Relaxed crystal structures

BaPt2Cd4 (P42/mnm), relaxed in PBE:
{"group": "P4_2/mnm", "cell": {"a": 8.511, "c": 4.518}, "sites": [["Ba", "2a", 0, 0, 0], ["Pt", "4f", 0.2796, 0.2796, 0], ["Cd", "8i", 0.1592, 0.5892, 0]]}

YFe4Si2 (Pnnm), relaxed in PBE:
{"group": "Pnnm", "cell": {"a": 6.809, "b": 7.384, "c": 3.8}, "sites": [["Y", "2a", 0, 0, 0], ["Fe", "4g", 0.149, 0.3999, 0], ["Fe", "4g", 0.4271, 0.1509, 0], ["Si", "4g", 0.2657, 0.7047, 0]]}

YNi4As2 (P42/mnm), relaxed in PBE:
{"group": "P4_2/mnm", "cell": {"a": 7.263, "c": 3.775}, "sites": [["Y", "2a", 0, 0, 0], ["As", "4f", 0.2815, 0.2815, 0], ["Ni", "8i", 0.1542, 0.5878, 0]]}

YRh4Si2 (P42/mnm), relaxed in PBE:
{"group": "P4_2/mnm", "cell": {"a": 7.635, "c": 3.759}, "sites": [["Y", "2a", 0, 0, 0], ["Si", "4f", 0.2709, 0.2709, 0], ["Rh", "8i", 0.1707, 0.5733, 0]]}

ScRh4Si2 (P42/mnm), relaxed in PBE:
{"group": "P4_2/mnm", "cell": {"a": 7.57, "c": 3.699}, "sites": [["Sc", "2a", 0, 0, 0], ["Si", "4f", 0.2668, 0.2668, 0], ["Rh", "8i", 0.1772, 0.568, 0]]}

LaMg4Pt2 (P42/mnm), relaxed in PBE:
{"group": "P4_2/mnm", "cell": {"a": 8.424, "c": 4.224}, "sites": [["La", "2a", 0, 0, 0], ["Pt", "4f", 0.3012, 0.3012, 0], ["Mg", "8i", 0.1626, 0.5948, 0]]}

YPt4Si2 (P42/mnm), relaxed in PBE:
{"group": "P4_2/mnm", "cell": {"a": 7.9, "c": 3.752}, "sites": [["Y", "2a", 0, 0, 0], ["Si", "4f", 0.2705, 0.2705, 0], ["Pt", "8i", 0.1864, 0.5678, 0]]}

YPt4Al2 (P42/mnm), relaxed in PBE:
{"group": "P4_2/mnm", "cell": {"a": 7.849, "c": 3.932}, "sites": [["Y", "2a", 0, 0, 0], ["Al", "4f", 0.2729, 0.2729, 0], ["Pt", "8i", 0.1753, 0.5751, 0]]}

LaPt4Si2 (P42/mnm), relaxed in PBE:
{"group": "P4_2/mnm", "cell": {"a": 7.933, "c": 3.856}, "sites": [["La", "2a", 0, 0, 0], ["Si", "4f", 0.2745, 0.2745, 0], ["Pt", "8i", 0.1764, 0.5776, 0]]}

LuPt4Si2 (P42/mnm), relaxed in PBE:
{"group": "P4_2/mnm", "cell": {"a": 7.955, "c": 3.665}, "sites": [["Lu", "2a", 0, 0, 0], ["Si", "4f", 0.2675, 0.2675, 0], ["Pt", "8i", 0.1924, 0.5622, 0]]}

ZrNi4As2 (P42/mnm), relaxed in PBE:
{"group": "P4_2/mnm", "cell": {"a": 7.092, "c": 3.759}, "sites": [["Zr", "2a", 0, 0, 0], ["As", "4f", 0.2833, 0.2833, 0], ["Ni", "8i", 0.1562, 0.59, 0]]}
